Relaxed surfaces of Ag2SO4 (Fddd)

Miller indices refer to the conventional cell with roughly a = 5.8 Å, b = 12.7 Å, c = 10.2 Å. A slab's termination, or an adsorbate's site, needn't be the most stable one. Unless it was free, the lattice is the bulk crystal's, which may come from another functional.

A (001) slab with H2O added as an adsorbate (16 Ag, 2 H, 33 O and 8 S atoms), relaxed in r2SCAN with the first 18 atoms held:
59
Lattice="2.7866 6.2703 0 -8.3599 6.2703 0 0 0 24.3652" pbc="T T F"
O -0.067 0.617 5.93
O -2.87 6.886 5.943
O -1.305 8.773 5.942
O -6.86 8.774 5.95
Ag -3.481 4.693 6.32
Ag -6.26 10.97 6.319
S 0.695 1.569 6.761
S -2.09 7.832 6.765
Ag -0.697 4.705 7.544
O -0.225 2.393 7.629
Ag -6.269 4.705 7.558
O -6.787 7.029 7.688
O -1.191 7.017 7.665
O -2.991 8.651 7.658
O -2.627 3.869 8.733
O -4.348 5.55 8.728
O 1.235 5.55 8.718
O -5.407 10.136 8.733
Ag -2.089 1.57 8.947
Ag -4.874 7.846 8.939
S -3.492 4.707 9.61
S 2.083 4.706 9.607
Ag 0.683 1.573 10.047
Ag -2.078 7.831 10.048
O -4.33 3.829 10.466
O 1.24 3.832 10.456
O -2.667 5.58 10.481
O -5.45 11.848 10.477
O -5.676 6.964 11.326
O -1.302 2.448 11.358
O -0.154 6.95 11.435
O -3.989 8.69 11.457
Ag -6.252 4.698 11.779
Ag -0.747 4.707 11.802
S -4.9 7.829 12.249
S -2.1 1.581 12.263
Ag 2.065 4.743 12.934
Ag -3.529 4.694 12.979
O -2.951 2.42 13.147
O 1.589 7.038 13.13
O -5.815 8.687 13.054
O -4.12 6.978 13.195
O -4.18 11.494 14.038
O -0.021 4.108 14.056
Ag 0.676 1.742 14.259
O -1.883 5.591 14.53
Ag -2.069 7.821 14.523
O -2.32 10.049 14.651
S -0.78 4.785 15.169
S -3.507 10.799 15.177
Ag -4.921 7.646 15.484
Ag -2.043 1.59 15.595
O 0.096 5.699 15.922
O -4.418 9.861 15.859
O -1.339 3.735 16.041
O -5.836 5.589 16.128
O 0.444 1.084 16.519
H -7.241 6.651 16.624
H 0.612 1.768 17.175

A (001) slab with H2O added as an adsorbate (16 Ag, 2 H, 33 O and 8 S atoms), relaxed in r2SCAN with the first 18 atoms held:
59
Lattice="2.7866 6.2703 0 -8.3599 6.2703 0 0 0 24.3652" pbc="T T F"
O -0.067 0.617 5.93
O -2.87 6.886 5.943
O -1.305 8.773 5.942
O -6.86 8.774 5.95
Ag -3.481 4.693 6.32
Ag -6.26 10.97 6.319
S 0.695 1.569 6.761
S -2.09 7.832 6.765
Ag -0.697 4.705 7.544
O -0.225 2.393 7.629
Ag -6.269 4.705 7.558
O -6.787 7.029 7.688
O -1.191 7.017 7.665
O -2.991 8.651 7.658
O -2.627 3.869 8.733
O -4.348 5.55 8.728
O 1.235 5.55 8.718
O -5.407 10.136 8.733
Ag 0.687 7.841 8.942
Ag -4.878 7.848 8.96
S -3.494 4.704 9.608
S 2.09 4.714 9.606
Ag 0.676 1.59 10.039
Ag -2.121 7.831 10.074
O -4.335 3.819 10.457
O 1.255 3.845 10.47
O -2.676 5.575 10.489
O -5.436 11.861 10.463
O -1.262 2.496 11.345
O -5.696 6.966 11.325
O -0.121 6.999 11.405
O -4.034 8.698 11.559
Ag -6.246 4.702 11.733
Ag -0.695 4.74 11.821
S -2.049 1.608 12.24
S -4.964 7.813 12.3
Ag 2.093 4.733 12.914
Ag -3.544 4.695 12.953
O -2.892 2.447 13.142
O 1.639 7.052 13.083
O -5.917 8.629 13.104
O -4.194 6.941 13.24
O -4.129 11.381 14.002
O 0.165 4.076 14.219
O -1.641 5.683 14.197
Ag -2.147 7.838 14.411
Ag 0.633 1.678 14.474
O -2.234 10.029 14.712
S -0.692 4.932 15.104
S -3.465 10.752 15.176
Ag -2.238 1.98 15.535
Ag -4.991 7.626 15.56
O 0.129 5.926 15.832
O -4.368 9.805 15.863
O -1.443 4.067 16.026
O -5.859 5.571 16.118
H 2.031 6.118 16.206
O -0.044 0.493 16.36
H -7.603 6.25 16.57

A (001) slab with NH3 added as an adsorbate (16 Ag, 3 H, 1 N, 32 O and 8 S atoms), relaxed in r2SCAN with the first 18 atoms held:
60
Lattice="2.7866 6.2703 0 -8.3599 6.2703 0 0 0 24.3652" pbc="T T F"
O -0.067 0.617 5.93
O -2.87 6.886 5.943
O -1.305 8.773 5.942
O -6.86 8.774 5.95
Ag -3.481 4.693 6.32
Ag -6.26 10.97 6.319
S 0.695 1.569 6.761
S -2.09 7.832 6.765
Ag -0.697 4.705 7.544
O -0.225 2.393 7.629
Ag -6.269 4.705 7.558
O -6.787 7.029 7.688
O -1.191 7.017 7.665
O -2.991 8.651 7.658
O -2.627 3.869 8.733
O -4.348 5.55 8.728
O 1.235 5.55 8.718
O -5.407 10.136 8.733
Ag 0.687 7.838 8.93
Ag -4.87 7.849 8.971
S -3.501 4.697 9.607
S 2.085 4.708 9.607
Ag 0.687 1.573 10.027
Ag -2.111 7.817 10.09
O -4.348 3.812 10.448
O 1.247 3.834 10.46
O -2.687 5.566 10.498
O -5.445 11.849 10.474
O -1.271 2.476 11.286
O -5.739 6.952 11.357
O -0.101 6.957 11.417
O -4.094 8.706 11.546
Ag -0.678 4.707 11.82
Ag -3.472 10.957 11.792
S -2.031 1.601 12.217
S -5.007 7.821 12.312
Ag -3.514 4.723 12.914
Ag -6.222 11.041 12.931
O -2.889 2.458 13.091
O 1.676 7.098 13.087
O -5.958 8.639 13.117
O -4.216 6.965 13.249
O -4.114 11.399 14.105
O 0.135 4.146 14.157
O -1.741 5.663 14.324
Ag -2.133 7.821 14.416
Ag 0.699 1.749 14.633
O -2.196 9.999 14.616
S -0.693 4.934 15.13
S -3.367 10.737 15.208
Ag -2.231 1.973 15.404
Ag -4.895 7.622 15.571
O 0.131 5.934 15.842
O -4.223 9.781 15.944
O -1.336 3.995 16.067
O -5.65 5.514 16.134
N 0.179 0.715 16.543
H 2.155 6.374 16.458
H -7.378 6.39 16.746
H 0.027 1.325 17.339

A (001) slab with NH3 added as an adsorbate (16 Ag, 3 H, 1 N, 32 O and 8 S atoms), relaxed in r2SCAN with the first 18 atoms held:
60
Lattice="2.7866 6.2703 0 -8.3599 6.2703 0 0 0 24.3652" pbc="T T F"
O -0.067 0.617 5.93
O -2.87 6.886 5.943
O -1.305 8.773 5.942
O -6.86 8.774 5.95
Ag -3.481 4.693 6.32
Ag -6.26 10.97 6.319
S 0.695 1.569 6.761
S -2.09 7.832 6.765
Ag -0.697 4.705 7.544
O -0.225 2.393 7.629
Ag -6.269 4.705 7.558
O -6.787 7.029 7.688
O -1.191 7.017 7.665
O -2.991 8.651 7.658
O -2.627 3.869 8.733
O -4.348 5.55 8.728
O 1.235 5.55 8.718
O -5.407 10.136 8.733
Ag 0.686 7.837 8.929
Ag -4.869 7.849 8.966
S -3.5 4.698 9.607
S 2.086 4.708 9.607
Ag 0.688 1.574 10.023
Ag -2.109 7.818 10.091
O -4.347 3.812 10.449
O 1.247 3.835 10.46
O -2.686 5.565 10.499
O -5.444 11.85 10.473
O -1.276 2.481 11.277
O -5.73 6.96 11.346
O -0.096 6.954 11.419
O -4.086 8.712 11.548
Ag -6.259 4.701 11.783
Ag -0.674 4.704 11.82
S -2.02 1.597 12.214
S -5 7.825 12.307
Ag -3.524 4.712 12.908
Ag -6.221 11.039 12.936
O -1.084 0.824 13.065
O -2.87 2.447 13.103
O -5.954 8.64 13.112
O -4.213 6.962 13.242
O -4.114 11.36 14.108
O 0.155 4.126 14.176
O -1.721 5.643 14.298
Ag -2.123 7.8 14.394
Ag 0.708 1.753 14.632
O -2.184 9.977 14.621
S -0.683 4.927 15.13
S -3.36 10.707 15.21
Ag -2.224 1.981 15.411
Ag -4.882 7.592 15.569
O 0.13 5.939 15.837
O -4.208 9.748 15.95
O -1.335 4.002 16.074
O -5.646 5.489 16.133
H 2.179 6.289 16.366
N 0.179 0.653 16.502
H -7.359 6.354 16.704
H -0.02 1.228 17.312

A (001) slab (16 Ag, 32 O and 8 S atoms), relaxed in r2SCAN with the first 18 atoms held:
56
Lattice="2.7866 6.2703 0 -8.3599 6.2703 0 0 0 24.3652" pbc="T T F"
O -0.067 0.617 5.93
O -2.87 6.886 5.943
O -1.305 8.773 5.942
O -6.86 8.774 5.95
Ag -3.481 4.693 6.32
Ag -6.26 10.97 6.319
S 0.695 1.569 6.761
S -2.09 7.832 6.765
Ag -0.697 4.705 7.544
O -0.225 2.393 7.629
Ag -6.269 4.705 7.558
O -6.787 7.029 7.688
O -1.191 7.017 7.665
O -2.991 8.651 7.658
O -2.627 3.869 8.733
O -4.348 5.55 8.728
O 1.235 5.55 8.718
O -5.407 10.136 8.733
Ag -2.089 1.574 8.944
Ag -4.878 7.843 8.947
S -3.491 4.708 9.611
S 2.084 4.706 9.606
Ag 0.692 1.566 10.047
Ag -2.092 7.839 10.047
O -4.327 3.831 10.468
O 1.24 3.83 10.456
O -2.663 5.582 10.477
O -5.452 11.847 10.48
O -1.261 2.441 11.403
O -5.711 6.965 11.399
O -0.141 6.963 11.398
O -4.043 8.712 11.409
Ag -0.706 4.704 11.826
Ag -3.487 10.973 11.829
S -4.879 7.836 12.266
S 0.69 7.837 12.262
Ag -3.491 4.7 12.932
Ag 2.081 4.7 12.924
O -2.959 2.408 13.141
O -4.024 6.993 13.147
O 1.547 6.995 13.145
O -5.741 8.678 13.145
O 0.19 3.89 14.201
O -7.156 5.509 14.188
O -1.608 5.525 14.221
O -2.571 10.145 14.24
Ag 0.689 1.564 14.306
Ag -2.098 7.835 14.335
S -0.701 4.706 15.108
S -3.488 10.971 15.111
Ag -2.092 1.573 15.55
Ag -4.891 7.842 15.553
O -1.478 3.76 15.934
O 0.089 5.646 15.926
O -5.507 5.653 15.937
O -4.287 10.037 15.928
